Relaxed structures: Ti2Co7

The outermost plane of Co on both faces of a (001) film of Ti2Co7 was replaced by Ni, Cu or Ir. The film has 18 atoms in its cell. They relaxed, at the in-plane lattice that an earlier step gave it.

A (001) film of Ti2Co7, about 12 Å thick, spin-polarized, relaxed in PBEsol:
18
Lattice="4.6111 0.001 0 -2.0858 3.8572 0 0 0 22.8801" pbc="T T F"
Co 2.319 1.254 6.545
Co 0.206 2.604 6.545
Ti 0 0 7.106
Co -1.043 1.929 8.46
Co 2.306 0 8.567
Co 1.263 1.929 8.567
Ti 0 0 10.078
Co 2.449 1.324 10.597
Co 0.077 2.534 10.597
Co 1.12 0.605 12.283
Co 1.406 3.253 12.283
Ti -1.043 1.929 12.802
Co 2.306 0 14.313
Co 1.263 1.929 14.313
Co 0 0 14.42
Ti -1.043 1.929 15.774
Co 1.249 0.675 16.335
Co 1.276 3.183 16.335

A (001) film of Ti2Co7, about 12 Å thick, spin-polarized, relaxed in r2SCAN (doubtful):
18
Lattice="4.6111 0.001 0 -2.0858 3.8572 0 0 0 22.8801" pbc="T T F"
Co 2.355 1.274 6.456
Co 0.17 2.584 6.456
Ti 0 0 6.935
Co -1.043 1.929 8.438
Co 2.306 0 8.459
Co 1.263 1.929 8.459
Ti 0 0 10.107
Co 2.417 1.307 10.559
Co 0.109 2.551 10.559
Co 1.151 0.623 12.321
Co 1.374 3.235 12.321
Ti -1.043 1.929 12.773
Co 0 0 14.442
Co 2.306 0 14.422
Co 1.263 1.929 14.422
Ti -1.043 1.929 15.945
Co 1.213 0.656 16.424
Co 1.313 3.202 16.424

A (001) film of Ti2Co7, about 12 Å thick, with Ni for the outermost Co, spin-polarized, relaxed in PBEsol:
18
Lattice="4.6111 0.001 0 -2.0858 3.8572 0 0 0 22.7906" pbc="T T F"
Ni 2.375 1.284 6.494
Ni 0.151 2.574 6.494
Ti 0 0 7.07
Co 2.306 0 8.509
Co -1.043 1.929 8.463
Co 1.263 1.929 8.509
Ti 0 0 10.056
Co 2.432 1.315 10.537
Co 0.094 2.543 10.537
Co 1.137 0.615 12.253
Co 1.389 3.243 12.253
Ti -1.043 1.929 12.735
Co 0 0 14.328
Co 2.306 0 14.282
Co 1.263 1.929 14.282
Ti -1.043 1.929 15.721
Ni 1.193 0.645 16.296
Ni 1.332 3.213 16.296

A (001) film of Ti2Co7, about 12 Å thick, with Ni for the outermost Co, spin-polarized, relaxed in r2SCAN (doubtful):
18
Lattice="4.6111 0.001 0 -2.0858 3.8572 0 0 0 22.7906" pbc="T T F"
Ni 2.384 1.289 6.365
Ni 0.141 2.569 6.365
Ti 0 0 6.923
Co 2.306 0 8.393
Co -1.043 1.929 8.398
Co 1.263 1.929 8.393
Ti 0 0 10.063
Co 2.408 1.302 10.516
Co 0.117 2.556 10.516
Co 1.16 0.627 12.275
Co 1.366 3.231 12.275
Ti -1.043 1.929 12.728
Co 0 0 14.393
Co 2.306 0 14.397
Co 1.263 1.929 14.397
Ti -1.043 1.929 15.868
Ni 1.184 0.64 16.426
Ni 1.341 3.218 16.426

A (001) film of Ti2Co7, about 12 Å thick, with Cu for the outermost Co, spin-polarized, relaxed in PBEsol:
18
Lattice="4.6111 0.001 0 -2.0858 3.8572 0 0 0 22.7906" pbc="T T F"
Cu 2.378 1.286 6.4
Cu 0.147 2.572 6.4
Ti 0 0 7.203
Co 2.306 0 8.503
Co -1.043 1.929 8.476
Co 1.263 1.929 8.503
Ti 0 0 10.114
Co 2.429 1.313 10.513
Co 0.097 2.545 10.513
Co 1.14 0.616 12.278
Co 1.386 3.242 12.278
Ti -1.043 1.929 12.677
Co 0 0 14.315
Co 2.306 0 14.287
Co 1.263 1.929 14.287
Ti -1.043 1.929 15.587
Cu 1.19 0.643 16.391
Cu 1.335 3.215 16.391

A (001) film of Ti2Co7, about 12 Å thick, with Cu for the outermost Co, spin-polarized, relaxed in r2SCAN (doubtful):
18
Lattice="4.6111 0.001 0 -2.0858 3.8572 0 0 0 22.7906" pbc="T T F"
Cu 2.392 1.294 6.26
Cu 0.133 2.565 6.26
Ti 0 0 7.059
Co 2.306 0 8.389
Co -1.043 1.929 8.414
Co 1.263 1.929 8.389
Ti 0 0 10.095
Co 2.399 1.297 10.501
Co 0.126 2.561 10.501
Co 1.169 0.632 12.29
Co 1.356 3.226 12.29
Ti -1.043 1.929 12.695
Co 0 0 14.376
Co 2.306 0 14.401
Co 1.263 1.929 14.401
Ti -1.043 1.929 15.731
Cu 1.176 0.636 16.531
Cu 1.349 3.222 16.531

A (001) film of Ti2Co7, about 12 Å thick, with Ir for the outermost Co, spin-polarized, relaxed in PBEsol:
18
Lattice="4.6111 0.001 0 -2.0858 3.8572 0 0 0 22.7906" pbc="T T F"
Ir 2.397 1.296 6.304
Ir 0.128 2.562 6.304
Ti 0 0 7.055
Co 2.306 0 8.514
Co -1.043 1.929 8.469
Co 1.263 1.929 8.514
Ti 0 0 10.045
Co 2.43 1.314 10.537
Co 0.096 2.544 10.537
Co 1.138 0.616 12.253
Co 1.387 3.243 12.253
Ti -1.043 1.929 12.746
Co 0 0 14.321
Co 2.306 0 14.277
Co 1.263 1.929 14.277
Ti -1.043 1.929 15.736
Ir 1.171 0.633 16.486
Ir 1.354 3.225 16.486

A (001) film of Ti2Co7, about 12 Å thick, with Ir for the outermost Co, spin-polarized, relaxed in r2SCAN (doubtful):
18
Lattice="4.6111 0.001 0 -2.0858 3.8572 0 0 0 22.7906" pbc="T T F"
Ir 2.399 1.297 6.146
Ir 0.126 2.561 6.146
Ti 0 0 6.914
Co 2.306 0 8.39
Co -1.043 1.929 8.403
Co 1.263 1.929 8.39
Ti 0 0 10.037
Co 2.401 1.298 10.513
Co 0.124 2.56 10.513
Co 1.167 0.631 12.278
Co 1.358 3.227 12.278
Ti -1.043 1.929 12.753
Co 0 0 14.387
Co 2.306 0 14.4
Co 1.263 1.929 14.4
Ti -1.043 1.929 15.876
Ir 1.169 0.632 16.645
Ir 1.356 3.226 16.645
